Relaxed surfaces of Tl3Si26 (R3m)

Miller indices refer to the conventional cell with roughly a = 3.8 Å, c = 144.6 Å. A slab's termination, or an adsorbate's site, needn't be the most stable one. Unless it was free, the lattice is the bulk crystal's, which may come from another functional.

A (0001) slab (26 Si and 3 Tl atoms), relaxed in r2SCAN+rVV10 with the first 24 atoms held:
29
Lattice="3.8327 0 0 -1.9164 3.3192 0 0 0 60.2455" pbc="T T F"
Si 1.916 1.106 12.189
Si 0 2.213 12.953
Si 0 2.213 15.317
Si 0 0 16.099
Si 0 0 18.454
Si 1.916 1.106 19.241
Si 1.916 1.106 21.595
Si 0 2.213 22.384
Si 0 2.213 24.737
Si 0 0 25.526
Si 0 0 27.879
Si 1.916 1.106 28.668
Si 1.916 1.106 31.021
Si 0 2.213 31.81
Si 0 2.213 34.163
Si 0 0 34.952
Si 0 0 37.305
Si 1.916 1.106 38.094
Si 1.916 1.106 40.447
Si 0 2.213 41.235
Si 0 2.213 43.589
Si 0 0 44.376
Si 0 0 46.732
Si 1.916 1.106 47.511
Tl 0 0 7.049
Tl 1.916 1.106 9.518
Si 1.916 1.106 49.865
Si 0 2.213 50.74
Tl 1.916 1.106 53.004

A (0 1 -1 11) slab (104 Si and 12 Tl atoms), relaxed in r2SCAN+rVV10 with the first 44 atoms held:
116
Lattice="3.8327 0 0 1.9164 50.012 0 0 0 27.2333" pbc="T T F"
Si 3.833 7.205 11.345
Si 3.833 16.122 11.301
Si 1.916 12.805 11.609
Si 1.916 3.888 11.653
Si 3.833 36.308 11.802
Si 3.833 9.488 11.918
Si 3.833 0.571 11.962
Si 1.916 32.924 12.094
Si 1.916 6.171 12.226
Si 3.833 47.263 12.27
Si 3.833 29.614 12.404
Si 3.833 2.855 12.535
Tl 1.916 43.66 12.506
Si 1.916 26.298 12.713
Si 1.916 35.214 12.669
Si 3.833 49.556 12.845
Si 3.833 22.982 13.022
Si 3.833 31.898 12.977
Tl 3.833 41.144 13.016
Si 1.916 46.252 13.157
Si 1.916 19.665 13.33
Si 1.916 28.581 13.286
Tl 1.916 38.292 13.441
Si 3.833 16.348 13.639
Si 3.833 25.264 13.594
Si 1.916 13.031 13.947
Si 1.916 21.947 13.903
Si 3.833 18.631 14.212
Si 3.833 9.714 14.256
Si 1.916 15.314 14.52
Si 1.916 6.397 14.564
Si 3.833 11.997 14.829
Si 3.833 3.08 14.873
Si 1.916 35.5 15.022
Si 1.916 8.68 15.137
Si 3.833 49.776 15.181
Si 3.833 32.116 15.314
Si 3.833 5.363 15.446
Si 1.916 46.455 15.489
Si 1.916 28.806 15.624
Tl 3.833 42.852 15.726
Si 1.916 2.047 15.754
Si 3.833 25.49 15.933
Si 3.833 34.406 15.888
Si 1.916 15.632 7.013
Si 1.916 22.684 7.468
Si 1.916 9.006 7.6
Si 3.833 14.587 7.699
Si 3.833 21.367 7.703
Si 3.833 19.085 7.935
Si 1.916 17.715 8.139
Si 1.916 2.355 8.297
Si 3.833 7.969 8.302
Si 3.833 12.462 8.595
Si 3.833 33.546 8.595
Si 1.916 11.078 8.746
Si 3.833 1.314 9.029
Si 3.833 5.867 9.253
Si 1.916 4.473 9.369
Si 3.833 35.716 9.424
Si 1.916 37.085 9.432
Si 3.833 26.954 9.532
Tl 3.833 45.024 9.546
Si 1.916 23.601 9.692
Si 1.916 30.461 9.672
Si 1.916 32.767 9.713
Tl 1.916 42.22 9.726
Si 3.833 47.806 9.93
Si 1.916 49.192 9.892
Si 3.833 29.232 10.031
Si 3.833 20.376 10.103
Si 1.916 25.913 10.318
Si 1.916 17.195 10.447
Tl 3.833 39.177 10.36
Si 3.833 13.776 10.677
Si 3.833 22.695 10.689
Si 1.916 10.555 11.048
Si 1.916 19.435 11.054
Si 1.916 48.742 15.986
Si 1.916 22.156 16.181
Si 1.916 31.067 16.156
Tl 1.916 39.954 16.181
Si 3.833 18.873 16.551
Si 3.833 27.854 16.595
Si 3.833 45.672 16.605
Si 1.916 24.406 16.772
Si 1.916 15.606 16.926
Si 3.833 21.207 17.132
Si 3.833 12.202 17.203
Tl 3.833 36.929 17.518
Si 1.916 8.608 17.561
Si 1.916 10.927 17.552
Si 1.916 17.95 17.554
Si 3.833 14.52 17.699
Si 3.833 5.443 17.801
Si 1.916 4.148 18.122
Si 1.916 1.844 18.207
Si 3.833 34.052 18.248
Si 1.916 48.653 18.318
Tl 1.916 42.162 18.384
Si 1.916 30.688 18.475
Si 3.833 47.343 18.546
Si 3.833 7.702 18.61
Si 3.833 29.302 18.656
Si 3.833 45.105 19.036
Si 3.833 0.863 19.144
Si 1.916 23.919 19.084
Si 1.916 33 19.172
Tl 3.833 39.641 19.239
Si 3.833 22.542 19.293
Si 3.833 27.115 19.4
Si 3.833 20.253 19.529
Si 1.916 18.932 19.761
Si 1.916 44.197 20.033
Si 1.916 26.063 20.123
Tl 1.916 35.586 20.286

A (10-17) slab (104 Si and 12 Tl atoms), relaxed in r2SCAN+rVV10 with the first 44 atoms held:
116
Lattice="3.8327 0 0 -1.9164 49.1229 0 0 0 27.6481" pbc="T T F"
Si 0 3.2 11.691
Si 1.916 9.56 11.796
Tl 0 44.592 11.805
Si 0 15.939 11.898
Si 1.916 22.319 11.999
Tl 0 0.561 12.112
Si 0 28.699 12.101
Si 1.916 7.235 12.167
Si 1.916 35.079 12.203
Si 0 13.615 12.269
Si 0 41.458 12.305
Si 1.916 19.996 12.37
Si 0 26.375 12.472
Si 1.916 32.755 12.574
Si 0 39.127 12.677
Si 0 6.638 13.383
Si 1.916 13.011 13.486
Si 0 19.391 13.587
Tl 0 47.57 13.57
Si 1.916 25.771 13.689
Si 0 4.303 13.755
Si 0 32.151 13.791
Si 1.916 10.687 13.857
Si 1.916 38.531 13.893
Si 0 17.067 13.958
Si 1.916 23.447 14.06
Si 0 29.827 14.162
Si 1.916 36.205 14.264
Si 0 42.647 14.356
Si 1.916 3.723 14.968
Si 0 10.084 15.073
Tl 1.916 45.115 15.082
Si 1.916 16.463 15.175
Si 0 22.843 15.277
Tl 1.916 1.084 15.39
Si 0 7.759 15.445
Si 1.916 29.223 15.379
Si 1.916 14.139 15.546
Si 0 35.602 15.481
Si 0 20.519 15.648
Si 1.916 41.981 15.583
Si 1.916 26.899 15.75
Si 0 33.278 15.852
Si 1.916 39.65 15.955
Si 1.916 10.595 7.738
Si 0 4.668 7.908
Si 1.916 3.347 8.088
Si 0 29.638 8.132
Si 1.916 35.728 8.218
Si 1.916 23.4 8.329
Si 0 9.352 8.375
Si 0 16.755 8.43
Si 1.916 15.377 8.479
Si 0 22.025 8.507
Si 0 41.619 8.563
Si 1.916 28.35 8.687
Si 0 6.901 8.84
Si 0 34.487 8.828
Tl 1.916 43.965 8.795
Si 1.916 12.865 8.916
Si 0 19.183 8.898
Si 1.916 40.319 8.967
Si 1.916 25.788 9.099
Tl 1.916 0.745 9.204
Si 0 31.982 9.227
Si 1.916 37.964 9.345
Si 1.916 6.305 10.084
Si 0 12.507 10.225
Tl 1.916 47.075 10.239
Si 1.916 18.862 10.265
Si 1.916 3.95 10.446
Si 0 25.318 10.404
Si 1.916 31.619 10.532
Si 0 10.184 10.596
Si 1.916 16.52 10.664
Si 0 22.959 10.743
Si 0 37.839 10.684
Si 1.916 29.286 10.883
Si 1.916 41.862 10.922
Si 0 35.533 10.994
Tl 1.916 47.817 16.646
Si 1.916 7.331 16.664
Si 0 13.591 16.757
Si 1.916 19.885 16.905
Si 1.916 5.009 17.021
Si 0 26.319 16.985
Si 0 11.27 17.092
Si 1.916 32.66 17.053
Si 1.916 17.528 17.235
Si 0 39.004 17.162
Si 0 23.975 17.385
Si 1.916 30.338 17.421
Si 0 36.615 17.589
Si 1.916 42.295 18.003
Tl 0 44.689 17.99
Si 0 5.134 18.405
Si 1.916 10.982 18.408
Si 0 17.057 18.535
Si 0 41.03 18.634
Tl 1.916 0.157 18.724
Si 0 29.99 18.73
Si 1.916 8.536 18.775
Si 1.916 23.654 18.755
Si 0 14.529 18.948
Si 1.916 36.103 18.893
Si 1.916 20.812 19.14
Si 1.916 26.087 19.217
Si 0 27.466 19.172
Si 1.916 33.61 19.232
Tl 0 2.606 19.287
Si 0 7.334 19.35
Si 0 19.44 19.344
Si 1.916 13.269 19.569
Si 0 39.013 19.745
Si 0 32.331 19.783
Si 1.916 37.902 20.521

A (0 1 -1 11) slab (104 Si and 12 Tl atoms), relaxed in r2SCAN+rVV10 with the first 51 atoms held:
116
Lattice="3.8327 0 0 1.9164 50.012 0 0 0 28.6321" pbc="T T F"
Si 1.916 48.748 11.462
Si 1.916 22.174 11.639
Si 1.916 31.09 11.594
Tl 1.916 40.336 11.633
Si 3.833 45.445 11.774
Si 3.833 18.857 11.947
Si 3.833 27.773 11.903
Tl 3.833 37.484 12.058
Si 1.916 24.456 12.211
Si 1.916 15.54 12.256
Si 3.833 21.14 12.52
Si 3.833 12.224 12.564
Si 1.916 17.823 12.829
Si 1.916 8.907 12.873
Si 3.833 14.506 13.137
Si 3.833 5.59 13.181
Si 1.916 11.189 13.446
Si 1.916 2.273 13.49
Si 3.833 34.692 13.639
Si 3.833 7.872 13.754
Si 1.916 48.968 13.798
Si 1.916 31.308 13.931
Si 1.916 4.556 14.063
Si 3.833 45.647 14.106
Si 3.833 27.998 14.241
Tl 1.916 42.045 14.343
Si 3.833 1.24 14.371
Si 1.916 24.683 14.55
Si 1.916 33.598 14.505
Si 3.833 47.94 14.681
Si 3.833 30.283 14.814
Si 3.833 21.366 14.858
Tl 3.833 39.528 14.852
Si 1.916 44.637 14.993
Si 1.916 26.966 15.122
Si 1.916 18.049 15.167
Tl 1.916 36.676 15.277
Si 3.833 23.649 15.431
Si 3.833 14.733 15.475
Si 1.916 20.332 15.739
Si 1.916 11.416 15.784
Si 3.833 17.015 16.048
Si 3.833 8.099 16.092
Si 1.916 4.782 16.401
Si 1.916 13.698 16.357
Si 3.833 1.465 16.709
Si 3.833 10.382 16.665
Si 1.916 33.885 16.858
Si 1.916 7.065 16.974
Si 3.833 48.16 17.018
Si 3.833 30.501 17.15
Si 1.916 32.662 7.135
Si 1.916 26.188 7.817
Si 1.916 34.814 7.994
Si 3.833 36.171 8.141
Si 3.833 31.948 8.308
Si 1.916 19.628 8.439
Si 3.833 29.647 8.387
Si 1.916 28.382 8.638
Si 3.833 25.396 8.936
Si 3.833 23.093 8.986
Tl 1.916 38.315 8.975
Si 3.833 9.628 9.339
Si 1.916 21.826 9.26
Si 3.833 16.515 9.486
Si 3.833 18.815 9.551
Si 1.916 13.009 9.744
Si 1.916 15.311 9.886
Si 3.833 3.074 9.962
Si 3.833 11.818 10.184
Si 1.916 35.501 10.378
Si 1.916 6.544 10.534
Si 1.916 8.85 10.482
Si 3.833 32.106 10.686
Si 3.833 5.27 10.8
Si 1.916 28.81 11.016
Si 1.916 46.455 10.985
Si 1.916 2.271 11.085
Si 3.833 49.983 11.103
Si 3.833 25.479 11.315
Si 3.833 34.406 11.29
Tl 3.833 42.771 11.593
Si 3.833 3.723 17.251
Si 1.916 44.827 17.323
Si 1.916 29.174 17.537
Si 1.916 26.807 17.562
Tl 3.833 41.284 17.556
Si 1.916 0.508 17.661
Si 3.833 32.824 17.721
Si 3.833 23.437 17.757
Si 1.916 47.11 17.848
Si 1.916 22.057 17.934
Tl 1.916 38.337 17.963
Si 3.833 16.533 18.34
Si 1.916 15.129 18.449
Si 1.916 19.789 18.372
Si 3.833 44.011 18.414
Si 3.833 25.771 18.52
Si 3.833 9.831 18.95
Tl 3.833 35.211 19.05
Si 1.916 8.44 19.066
Si 3.833 18.772 19.249
Si 1.916 12.994 19.336
Si 3.833 3.277 19.554
Si 1.916 1.916 19.716
Si 1.916 6.349 20.016
Si 3.833 11.944 20.035
Tl 1.916 40.356 20.231
Si 1.916 46.819 20.168
Si 3.833 45.513 20.374
Si 3.833 49.838 20.621
Si 3.833 5.319 20.737
Tl 3.833 37.768 20.934
Si 3.833 43.278 20.866
Si 1.916 48.829 21.366
Si 1.916 42.392 21.867

A (01-18) slab (104 Si and 12 Tl atoms), relaxed in r2SCAN+rVV10 with the first 73 atoms held:
116
Lattice="3.8327 0 0 0 49.3094 0 0 0 31.4287" pbc="T T F"
Si 1.916 32.419 11.503
Si 0 15.594 11.807
Si 1.916 9.989 11.909
Si 1.916 34.736 11.926
Si 0 29.13 12.028
Tl 0 41.146 11.971
Si 1.916 12.304 12.331
Si 0 6.699 12.433
Si 0 31.446 12.45
Si 1.916 25.841 12.552
Si 0 9.015 12.856
Si 1.916 3.41 12.958
Si 1.916 28.156 12.975
Si 0 22.552 13.077
Si 1.916 5.726 13.38
Si 0 0.116 13.481
Si 0 24.867 13.499
Si 1.916 19.262 13.601
Si 0 38.464 13.731
Si 0 2.442 13.906
Si 1.916 21.577 14.023
Tl 1.916 45.846 13.953
Si 0 15.973 14.125
Si 1.916 35.106 14.243
Si 1.916 48.475 14.433
Si 0 18.288 14.548
Si 1.916 12.683 14.65
Tl 0 43.368 14.626
Si 1.916 37.428 14.666
Si 0 31.823 14.768
Si 1.916 14.998 15.072
Si 0 9.393 15.174
Si 0 34.14 15.191
Tl 1.916 40.55 15.236
Si 1.916 28.535 15.293
Si 0 11.708 15.597
Si 1.916 6.103 15.699
Si 1.916 30.85 15.715
Si 0 25.245 15.817
Si 1.916 8.419 16.121
Si 0 2.814 16.223
Si 0 27.561 16.24
Si 1.916 21.956 16.342
Si 0 5.13 16.646
Si 1.916 48.83 16.747
Si 1.916 24.271 16.764
Si 0 18.666 16.866
Si 1.916 37.868 16.996
Si 1.916 1.846 17.171
Tl 0 45.25 17.218
Si 0 20.981 17.289
Si 1.916 15.377 17.391
Si 0 34.51 17.508
Si 0 47.88 17.698
Si 1.916 17.692 17.813
Si 0 12.087 17.915
Si 0 36.833 17.932
Tl 1.916 42.773 17.891
Si 1.916 31.227 18.034
Si 0 14.402 18.338
Si 1.916 8.797 18.44
Si 1.916 33.544 18.456
Tl 0 39.954 18.501
Si 0 27.939 18.558
Si 1.916 11.113 18.862
Si 0 5.508 18.964
Si 0 30.254 18.981
Si 1.916 24.65 19.083
Si 0 7.823 19.386
Si 1.916 2.218 19.488
Si 1.916 26.965 19.505
Si 0 21.36 19.607
Si 1.916 4.534 19.911
Si 1.916 36.024 7.409
Si 1.916 38.236 8.088
Si 0 39.593 8.134
Si 1.916 29.566 8.503
Si 0 35.355 8.6
Si 0 33.059 8.804
Tl 1.916 41.77 8.91
Si 1.916 31.817 9.158
Si 1.916 23.028 9.55
Si 0 28.841 9.666
Si 0 26.533 9.847
Si 1.916 25.284 10.198
Si 1.916 39.063 10.437
Si 0 22.29 10.707
Si 1.916 16.46 10.76
Si 0 19.983 10.875
Si 0 35.681 10.957
Si 1.916 18.745 11.252
Si 0 38.015 11.407
Tl 1.916 43.888 11.546
Si 0 13.345 11.71
Si 0 23.659 19.951
Si 0 48.28 19.993
Si 1.916 20.136 20.062
Si 1.916 17.828 20.218
Si 0 1.269 20.381
Tl 0 43.402 20.456
Si 0 14.754 20.696
Si 1.916 13.495 21.089
Si 1.916 47.763 21.231
Si 1.916 11.188 21.281
Si 0 17.034 21.342
Si 0 8.105 21.743
Si 1.916 6.84 22.141
Tl 1.916 45.255 22.225
Si 1.916 4.538 22.365
Si 0 10.39 22.404
Si 0 1.39 22.725
Si 1.916 0.068 23.025
Si 0 3.655 23.393
Tl 0 43.293 24.152
Si 1.916 47.383 24.229
Si 0 46.116 24.614

A (01-15) slab (104 Si and 12 Tl atoms), relaxed in r2SCAN+rVV10 with the first 42 atoms held:
116
Lattice="3.8327 0 0 1.9164 48.8229 0 0 0 27.5316" pbc="T T F"
Si 3.833 29.176 11.448
Si 1.916 39.442 11.505
Si 3.833 10.978 11.6
Si 1.916 41.788 11.773
Si 3.833 13.317 11.866
Si 1.916 23.591 11.925
Tl 1.916 44.941 12.132
Si 1.916 25.929 12.191
Si 3.833 36.202 12.249
Si 1.916 7.731 12.343
Si 3.833 38.542 12.516
Si 1.916 10.07 12.61
Si 3.833 20.344 12.668
Si 3.833 22.682 12.934
Si 1.916 32.956 12.993
Si 3.833 4.48 13.086
Si 1.916 35.295 13.259
Si 3.833 6.829 13.354
Si 1.916 17.097 13.411
Si 1.916 19.435 13.678
Si 3.833 29.709 13.736
Tl 1.916 0.94 13.796
Si 3.833 32.047 14.003
Si 1.916 3.596 14.099
Si 1.916 42.382 14.068
Si 3.833 13.85 14.154
Si 3.833 16.188 14.421
Si 1.916 26.462 14.479
Tl 1.916 47.336 14.632
Si 1.916 28.8 14.746
Si 3.833 39.066 14.803
Si 1.916 10.602 14.898
Si 3.833 41.412 15.07
Si 1.916 12.941 15.164
Si 3.833 23.215 15.222
Tl 3.833 44.565 15.43
Si 3.833 25.553 15.489
Si 1.916 35.826 15.547
Si 3.833 7.355 15.641
Si 1.916 38.166 15.814
Si 3.833 9.694 15.908
Si 1.916 19.968 15.966
Si 1.916 4.374 7.372
Si 3.833 31.727 7.51
Si 3.833 17.153 7.697
Si 1.916 30.43 7.937
Si 1.916 11.344 8.03
Si 3.833 39.511 7.977
Si 1.916 43.094 8.134
Tl 1.916 1.854 8.229
Si 3.833 14.927 8.209
Si 3.833 24.472 8.325
Tl 1.916 47.996 8.324
Si 1.916 28.178 8.456
Si 3.833 41.774 8.502
Si 1.916 13.635 8.556
Si 3.833 26.836 8.868
Tl 3.833 45.219 8.952
Si 3.833 10.649 9.215
Si 1.916 38.888 9.198
Si 1.916 23.602 9.406
Si 1.916 36.579 9.426
Si 3.833 8.349 9.473
Si 3.833 33.004 9.572
Si 1.916 4.817 9.698
Si 1.916 21.308 9.803
Si 3.833 35.394 9.908
Si 1.916 7.18 10.022
Si 3.833 17.616 10.013
Si 3.833 20.054 10.332
Si 1.916 29.948 10.384
Si 1.916 32.311 10.732
Si 3.833 42.749 10.738
Si 3.833 4.004 10.804
Si 1.916 14.321 10.867
Tl 3.833 1.303 10.992
Si 1.916 16.706 11.094
Si 3.833 26.868 11.223
Tl 3.833 47.644 11.332
Si 3.833 32.565 16.229
Si 1.916 22.329 16.271
Si 1.916 4.127 16.373
Si 3.833 34.866 16.533
Si 1.916 6.445 16.586
Si 3.833 16.647 16.727
Si 3.833 19.007 16.97
Si 1.916 29.374 17.024
Tl 3.833 0.741 17.056
Si 1.916 31.753 17.296
Si 1.916 13.383 17.493
Si 3.833 41.199 17.462
Si 3.833 3.534 17.591
Si 1.916 39.799 17.675
Si 1.916 15.773 17.806
Si 3.833 26.23 17.832
Tl 3.833 46.801 17.783
Si 3.833 12.221 18.116
Si 3.833 28.621 18.152
Si 3.833 9.903 18.336
Tl 1.916 43.472 18.281
Si 1.916 25.045 18.362
Si 1.916 22.737 18.621
Si 1.916 37.799 18.805
Si 1.916 6.694 18.915
Si 3.833 34.671 18.889
Si 3.833 19.729 19.275
Si 1.916 33.337 19.268
Si 3.833 5.398 19.355
Si 1.916 9.021 19.37
Si 1.916 18.437 19.627
Si 3.833 36.898 19.71
Si 3.833 22.025 19.802
Si 1.916 31.104 19.804
Si 3.833 3.172 19.973
Si 1.916 16.206 20.13
Si 3.833 29.832 20.234
